Relaxed structures: Fm-3m Ag(111) on P63/mmc NiAs(10-10)

10 cells of Ag(111) on 4 of NiAs(10-10), with [1-21] along [0001]; the film is strained by +0.0% and −0.4% in the plane and +0.3% along its normal. The learned potential PET-MAD placed the film on the substrate, for up to three pairs of terminations. DFT then relaxed up to 6 Å on each side of the interface, with the rest of the substrate held and the rest of the film rigid, and the same atoms of each slab alone.

The interface (Ag50As32Ni32), relaxed in r2SCAN+rVV10:
114
Lattice="0 4.9992 0 -14.3738 0 0 0 0 35.84" pbc="T T F"
As -10.781 1.246 6.648
As -7.188 1.246 6.648
As -3.594 1.246 6.648
As 0 1.246 6.648
Ni -12.58 0.036 7.703
Ni -8.987 0.036 7.703
Ni -5.393 0.036 7.703
Ni -1.8 0.036 7.703
Ni -12.576 2.457 7.7
Ni -8.983 2.457 7.7
Ni -5.39 2.457 7.7
Ni -1.796 2.457 7.7
As -10.782 3.748 8.497
As -7.189 3.748 8.497
As -3.595 3.748 8.497
As -0.002 3.748 8.497
As -12.577 1.25 9.692
As -8.983 1.25 9.692
As -5.39 1.25 9.692
As -1.797 1.25 9.692
Ni -10.779 2.506 10.659
Ni -7.186 2.506 10.659
Ni -3.592 2.506 10.659
Ni 0.001 2.506 10.659
Ni -10.781 4.992 10.659
Ni -7.188 4.992 10.659
Ni -3.595 4.992 10.659
Ni -0.001 4.992 10.659
As -12.577 3.749 11.686
As -8.984 3.749 11.686
As -5.39 3.749 11.686
As -1.797 3.749 11.686
As -10.78 1.25 12.723
As -7.187 1.25 12.723
As -3.594 1.25 12.723
As 0 1.25 12.723
Ni -12.583 0.012 13.722
Ni -8.956 0.005 13.745
Ni -5.394 2.49 13.72
Ni -1.769 2.497 13.743
Ni -1.824 0.002 13.752
Ni -12.571 2.508 13.769
Ni -9.013 2.5 13.751
Ni -5.386 4.993 13.771
As -7.188 3.696 14.751
As -3.593 3.679 14.75
As -10.781 3.822 14.751
As 0 3.8 14.752
As -12.578 1.255 15.852
As -8.985 1.256 15.857
As -5.391 1.258 15.852
As -1.796 1.255 15.857
Ni -10.755 2.514 16.709
Ni -0.039 2.513 16.728
Ni -7.225 4.995 16.714
Ni -3.568 4.994 16.697
Ni -14.325 0.002 16.806
Ni -10.82 0.005 16.821
Ni -7.14 2.506 16.816
Ni -3.63 2.504 16.828
As -12.577 3.614 17.739
As -8.987 3.737 17.728
As -1.798 3.781 17.727
As -5.39 3.9 17.731
Ag -6.799 0.047 19.728
Ag -3.868 0.042 19.705
Ag -13.993 2.506 19.738
Ag -11.049 2.511 19.717
Ag -12.513 0.105 19.83
Ag -9.675 0.086 19.821
Ag -0.983 0.078 19.817
Ag -5.325 2.447 19.839
Ag -8.159 2.477 19.824
Ag -2.497 2.469 19.83
Ag -12.515 1.722 22.12
Ag -9.659 1.712 22.134
Ag -6.774 1.68 22.145
Ag -3.889 1.674 22.143
Ag -1.002 1.708 22.138
Ag -13.955 4.202 22.141
Ag -11.08 4.201 22.141
Ag -8.198 4.202 22.13
Ag -5.329 4.192 22.108
Ag -2.465 4.199 22.126
Ag -13.955 0.871 24.482
Ag -11.08 0.871 24.482
Ag -8.205 0.871 24.482
Ag -5.33 0.871 24.482
Ag -2.456 0.871 24.482
Ag -12.517 3.371 24.482
Ag -9.643 3.371 24.482
Ag -6.768 3.371 24.482
Ag -3.893 3.371 24.482
Ag -1.018 3.371 24.482
Ag -12.516 0.033 26.837
Ag -9.641 0.033 26.837
Ag -6.767 0.033 26.837
Ag -3.892 0.033 26.837
Ag -1.017 0.033 26.837
Ag -13.954 2.533 26.837
Ag -11.079 2.533 26.837
Ag -8.204 2.533 26.837
Ag -5.329 2.533 26.837
Ag -2.454 2.533 26.837
Ag -12.516 1.701 29.203
Ag -9.641 1.701 29.203
Ag -6.766 1.701 29.203
Ag -3.892 1.701 29.203
Ag -1.017 1.701 29.203
Ag -13.953 4.2 29.203
Ag -11.079 4.2 29.203
Ag -8.204 4.2 29.203
Ag -5.329 4.2 29.203
Ag -2.454 4.2 29.203

The strained slab of Fm-3m Ag(111) alone (Ag50), relaxed in r2SCAN+rVV10:
50
Lattice="0 4.9992 0 -14.3738 0 0 0 0 23.04" pbc="T T F"
Ag -12.516 0.029 6.842
Ag -9.642 0.029 6.842
Ag -6.767 0.029 6.842
Ag -3.892 0.029 6.842
Ag -1.017 0.029 6.841
Ag -13.953 2.528 6.842
Ag -11.079 2.529 6.842
Ag -8.204 2.529 6.841
Ag -5.329 2.529 6.844
Ag -2.454 2.529 6.842
Ag -12.516 1.696 9.181
Ag -9.642 1.696 9.181
Ag -6.767 1.695 9.181
Ag -3.892 1.695 9.181
Ag -1.017 1.695 9.181
Ag -13.954 4.195 9.181
Ag -11.079 4.196 9.181
Ag -8.204 4.195 9.181
Ag -5.329 4.195 9.182
Ag -2.454 4.195 9.181
Ag -13.953 0.862 11.521
Ag -11.078 0.862 11.521
Ag -8.203 0.862 11.521
Ag -5.328 0.862 11.521
Ag -2.453 0.862 11.521
Ag -12.515 3.362 11.521
Ag -9.64 3.362 11.521
Ag -6.766 3.362 11.521
Ag -3.891 3.362 11.521
Ag -1.016 3.362 11.521
Ag -12.514 0.024 13.877
Ag -9.639 0.024 13.877
Ag -6.764 0.024 13.877
Ag -3.89 0.024 13.877
Ag -1.015 0.024 13.877
Ag -13.951 2.523 13.877
Ag -11.077 2.523 13.877
Ag -8.202 2.523 13.877
Ag -5.327 2.523 13.877
Ag -2.452 2.523 13.877
Ag -12.514 1.691 16.243
Ag -9.639 1.691 16.243
Ag -6.764 1.691 16.243
Ag -3.89 1.691 16.243
Ag -1.015 1.691 16.243
Ag -13.951 4.191 16.243
Ag -11.076 4.191 16.243
Ag -8.202 4.191 16.243
Ag -5.327 4.191 16.243
Ag -2.452 4.191 16.243
